Relaxed point defects in Cd5TeSe4 (P3m1)

Each is one defect in a periodic cell, named by the atoms that it adds and removes. Nearby atoms may have rearranged, and its site needn't be the most stable one. Unless it was free, the lattice is the bulk crystal's, which may come from another functional.

One interstitial C atom (CCd40Se32Te8, charge +2), relaxed in r2SCAN+rVV10:
81
Lattice="8.7477 0 0 4.3739 7.5757 0 0 0 35.7115" pbc="T T T"
Se 4.231 2.471 0.775
Se 8.621 2.528 0.758
Se 10.78 6.274 0.752
Se 6.385 6.317 0.855
Cd 8.435 2.441 3.332
Cd 4.169 2.522 3.347
Cd 10.786 5.95 3.292
Cd 6.078 6.372 3.421
Se 6.323 3.796 4.212
Se 12.629 7.572 4.322
Se 10.708 3.566 4.366
Se 4.753 0.18 4.72
C 7.409 7.101 5.057
Cd 6.729 3.932 6.778
Cd 8.87 0.234 6.851
Cd 2.323 3.916 6.932
Se 7.035 6.745 6.892
Cd 5.142 0.436 7.464
Se 8.841 2.702 7.8
Se 4.572 2.919 7.977
Se 11.381 6.308 8.04
Cd 8.79 2.586 10.445
Cd 4.389 2.643 10.627
Cd 11.038 6.276 10.693
Se 4.451 0.063 11.217
Se 8.758 0.143 11.426
Se 6.647 3.75 11.438
Se 2.195 3.789 11.42
Cd 6.571 6.33 11.472
Cd 4.549 0.121 13.951
Cd 8.8 0.166 14.129
Cd 6.697 3.786 14.142
Cd 2.319 3.879 14.08
Se 6.666 6.394 14.662
Se 4.464 2.575 14.845
Se 11.019 6.39 14.831
Se 8.888 2.631 14.929
Cd 6.558 6.288 17.39
Cd 4.339 2.48 17.521
Cd 10.905 6.279 17.507
Cd 8.722 2.491 17.589
Se 6.536 3.8 18.24
Se 4.392 7.526 18.239
Se 2.188 3.78 18.295
Se 8.729 7.542 18.265
Cd 0.086 0.039 20.902
Cd 4.438 0.041 20.924
Cd 2.269 3.842 20.948
Cd 6.63 3.851 20.902
Se 4.438 2.551 21.715
Se 8.793 2.552 21.696
Se 6.613 6.343 21.733
Se 10.993 6.356 21.717
Cd 4.294 2.439 24.334
Cd 8.66 2.443 24.316
Cd 10.857 6.235 24.336
Cd 6.463 6.23 24.35
Te 6.499 3.719 25.467
Te 10.873 3.721 25.456
Te 8.685 7.507 25.462
Te 13.055 7.523 25.479
Cd 2.192 3.751 28.259
Cd 6.564 3.759 28.267
Cd 8.752 7.538 28.26
Cd 4.37 7.554 28.283
Se 4.361 2.472 29.09
Se 8.728 2.487 29.11
Se 6.539 6.269 29.097
Se 10.915 6.26 29.096
Cd 4.225 2.378 31.691
Cd 8.534 2.384 31.711
Cd 6.378 6.185 31.696
Cd 10.741 6.155 31.696
Te 10.777 3.636 32.808
Te 12.939 7.445 32.842
Te 8.586 7.45 32.849
Te 6.39 3.688 32.877
Cd 8.626 0.023 35.603
Cd 10.831 3.773 35.565
Cd 8.583 7.54 35.619
Cd 6.434 3.812 35.653

One interstitial C atom (CCd40Se32Te8, charge -2), loosely relaxed in r2SCAN+rVV10:
81
Lattice="8.7477 0 0 4.3739 7.5757 0 0 0 35.7115" pbc="T T T"
Se 4.289 2.422 0.791
Se 8.642 2.474 0.803
Se 6.499 6.243 0.798
Se 10.86 6.256 0.779
Cd 4.217 2.368 3.389
Cd 8.582 2.371 3.396
Cd 6.404 6.163 3.397
Cd 10.761 6.156 3.371
Se 6.424 3.66 4.3
Se 10.803 3.655 4.288
Se 8.616 7.444 4.3
Se 12.982 7.439 4.29
Cd 2.225 3.787 6.893
Cd 6.597 3.789 6.906
Cd 4.411 7.572 6.896
Cd 8.793 7.575 6.905
Se 4.389 2.507 7.794
Se 8.765 2.504 7.788
Se 6.579 6.297 7.793
Se 10.957 6.289 7.797
Cd 4.315 2.447 10.43
Cd 8.69 2.446 10.424
Cd 6.504 6.235 10.429
Cd 10.88 6.236 10.431
Se 2.154 3.729 11.304
Se 6.529 3.729 11.303
Se 4.342 7.518 11.307
Se 8.715 7.516 11.307
Cd 0.105 0.064 13.962
Cd 4.485 0.058 13.962
Cd 6.67 3.85 13.956
Cd 2.295 3.854 13.958
Se 4.464 2.57 14.799
Se 8.839 2.574 14.805
Se 6.65 6.359 14.8
Se 11.027 6.359 14.82
Cd 4.418 2.52 17.471
Cd 8.801 2.531 17.48
Cd 6.6 6.313 17.475
Cd 10.983 6.31 17.501
Se 0.071 0.025 18.299
Se 4.433 0.014 18.295
Se 2.263 3.8 18.309
Se 6.626 3.802 18.287
Cd 4.535 0.109 20.983
Cd 0.227 0.151 20.99
Cd 2.43 3.919 21.006
Cd 6.751 3.903 20.972
Se 11.124 6.452 21.724
Se 4.574 2.606 21.812
Se 8.948 2.668 21.766
Se 6.727 6.397 21.807
Cd 11.109 6.437 24.414
Cd 4.549 2.58 24.538
Cd 8.93 2.687 24.463
Cd 6.607 6.29 24.53
Te 4.49 0.004 25.547
Te 0.149 0.179 25.56
Te 2.413 3.953 25.571
Te 6.746 3.799 25.701
Cd 8.589 6.775 28.325
Cd 3.181 4.766 28.366
Cd 0.457 0.793 28.5
Cd 6.489 2.969 28.671
Se 4.012 2.333 29.011
Se 6.081 6.047 28.981
Se 11.141 7.185 29.234
Se 9.437 4.334 29.256
C 8.493 2.656 29.361
Cd 8.338 2.06 31.491
Cd 10.357 5.834 31.495
Cd 4.072 2.404 31.632
Cd 6.119 6.119 31.608
Te 8.377 7.4 32.745
Te 6.32 3.595 32.814
Te 10.557 3.399 32.902
Te 12.642 7.216 32.881
Cd 8.702 7.505 35.498
Cd 6.464 3.742 35.562
Cd 10.887 3.745 35.589
Cd 4.368 7.557 35.555

One interstitial C atom (CCd40Se32Te8, charge -1, atomic moments summing to 0.6 μB), loosely relaxed in r2SCAN+rVV10:
81
Lattice="8.7477 0 0 4.3739 7.5757 0 0 0 35.7115" pbc="T T T"
Se 4.264 2.431 0.766
Se 8.653 2.477 0.794
Se 6.462 6.222 0.791
Se 10.825 6.246 0.766
Cd 4.214 2.375 3.389
Cd 8.592 2.377 3.412
Cd 6.409 6.159 3.413
Cd 10.769 6.162 3.388
Se 6.424 3.654 4.296
Se 10.807 3.662 4.29
Se 12.987 7.442 4.285
Se 8.617 7.451 4.293
Cd 2.221 3.782 6.914
Cd 6.593 3.78 6.921
Cd 4.405 7.567 6.91
Cd 8.781 7.571 6.918
Se 4.385 2.502 7.795
Se 8.762 2.499 7.791
Se 6.572 6.29 7.792
Se 10.946 6.289 7.793
Cd 4.327 2.453 10.44
Cd 8.703 2.451 10.436
Cd 6.513 6.241 10.437
Cd 10.888 6.24 10.438
Se 2.162 3.733 11.303
Se 6.538 3.733 11.299
Se 4.349 7.521 11.304
Se 8.723 7.52 11.302
Cd 0.112 0.064 13.957
Cd 4.488 0.061 13.954
Cd 6.673 3.85 13.951
Cd 2.301 3.855 13.956
Se 4.468 2.572 14.8
Se 8.843 2.575 14.801
Se 6.654 6.359 14.798
Se 11.03 6.363 14.812
Cd 4.413 2.524 17.47
Cd 8.795 2.537 17.47
Cd 6.598 6.311 17.467
Cd 10.977 6.322 17.484
Se 0.069 0.03 18.302
Se 4.428 0.018 18.311
Se 2.255 3.813 18.312
Se 6.622 3.805 18.306
Cd 4.522 0.113 20.99
Cd 0.207 0.157 20.98
Cd 2.407 3.933 20.993
Cd 6.734 3.906 20.983
Se 4.546 2.615 21.826
Se 8.934 2.672 21.795
Se 6.702 6.403 21.835
Se 11.11 6.46 21.763
Cd 11.089 6.472 24.429
Cd 4.493 2.598 24.52
Cd 8.902 2.681 24.465
Cd 6.58 6.313 24.529
Te 4.455 0.022 25.556
Te 0.135 0.197 25.635
Te 2.373 3.984 25.589
Te 6.704 3.801 25.691
Cd 3.196 4.644 28.336
Cd 8.544 6.701 28.267
Cd 9.127 0.672 28.545
Cd 6.414 3.007 28.572
Se 4 2.232 29.012
Se 6.07 5.961 28.984
Se 9.401 4.213 29.22
Se 11.097 7.04 29.165
C 8.415 2.618 29.265
Cd 8.426 2.17 31.508
Cd 4.058 2.374 31.623
Cd 6.281 6.053 31.589
Cd 10.657 6.114 31.615
Te 6.33 3.546 32.8
Te 10.607 3.595 32.799
Te 8.459 7.402 32.76
Te 12.899 7.332 32.88
Cd 10.871 3.744 35.547
Cd 8.65 7.502 35.545
Cd 6.47 3.718 35.58
Cd 13.055 7.546 35.638

One interstitial C atom (CCd40Se32Te8, charge +1, atomic moments summing to 0.5 μB), loosely relaxed in r2SCAN+rVV10:
81
Lattice="8.7477 0 0 4.3739 7.5757 0 0 0 35.7115" pbc="T T T"
Se 4.23 2.475 0.785
Se 8.622 2.509 0.762
Se 6.394 6.303 0.822
Se 10.778 6.258 0.77
Cd 10.708 6.013 3.347
Cd 8.479 2.417 3.361
Cd 4.177 2.472 3.385
Cd 6.076 6.293 3.399
Se 6.346 3.739 4.199
Se 12.659 7.548 4.313
Se 10.73 3.592 4.351
Se 4.711 0.164 4.649
C 7.351 7.061 5.003
Cd 0.205 0.204 6.835
Cd 6.755 4.019 6.759
Cd 2.321 3.913 6.926
Se 7.036 6.713 6.88
Cd 5.161 0.476 7.296
Se 8.84 2.685 7.769
Se 4.592 2.929 7.952
Se 11.363 6.338 7.999
Cd 8.803 2.578 10.39
Cd 4.381 2.631 10.566
Cd 11.02 6.273 10.612
Se 4.46 0.068 11.271
Se 8.756 0.131 11.409
Se 6.653 3.746 11.416
Se 2.197 3.793 11.407
Cd 6.574 6.329 11.368
Cd 4.556 0.128 13.972
Cd 8.818 0.163 14.095
Cd 6.708 3.803 14.102
Cd 2.319 3.884 14.058
Se 6.674 6.397 14.693
Se 11.033 6.391 14.845
Se 4.472 2.595 14.854
Se 8.89 2.63 14.927
Cd 6.552 6.288 17.403
Cd 4.342 2.484 17.52
Cd 10.903 6.278 17.511
Cd 8.719 2.489 17.583
Se 2.186 3.775 18.303
Se 6.539 3.799 18.263
Se 4.387 7.53 18.265
Se 8.728 7.547 18.28
Cd 0.082 0.041 20.926
Cd 4.436 0.043 20.943
Cd 6.629 3.853 20.926
Cd 2.264 3.842 20.961
Se 4.434 2.555 21.727
Se 8.794 2.557 21.711
Se 10.989 6.357 21.73
Se 6.611 6.348 21.751
Cd 8.672 2.451 24.343
Cd 4.301 2.444 24.36
Cd 6.47 6.233 24.382
Cd 10.861 6.242 24.363
Te 6.503 3.716 25.475
Te 10.871 3.724 25.463
Te 8.682 7.507 25.469
Te 13.054 7.526 25.482
Cd 6.544 3.765 28.28
Cd 10.917 3.762 28.273
Cd 8.73 7.549 28.274
Cd 13.1 7.558 28.29
Se 4.338 2.483 29.107
Se 8.708 2.491 29.122
Se 6.52 6.275 29.115
Se 10.894 6.27 29.112
Cd 4.223 2.386 31.717
Cd 8.548 2.395 31.732
Cd 6.373 6.19 31.725
Cd 10.741 6.171 31.722
Te 10.778 3.649 32.822
Te 6.395 3.691 32.879
Te 8.576 7.455 32.861
Te 12.942 7.456 32.855
Cd 8.617 -0.001 35.63
Cd 10.829 3.761 35.59
Cd 8.604 7.548 35.64
Cd 6.437 3.794 35.666
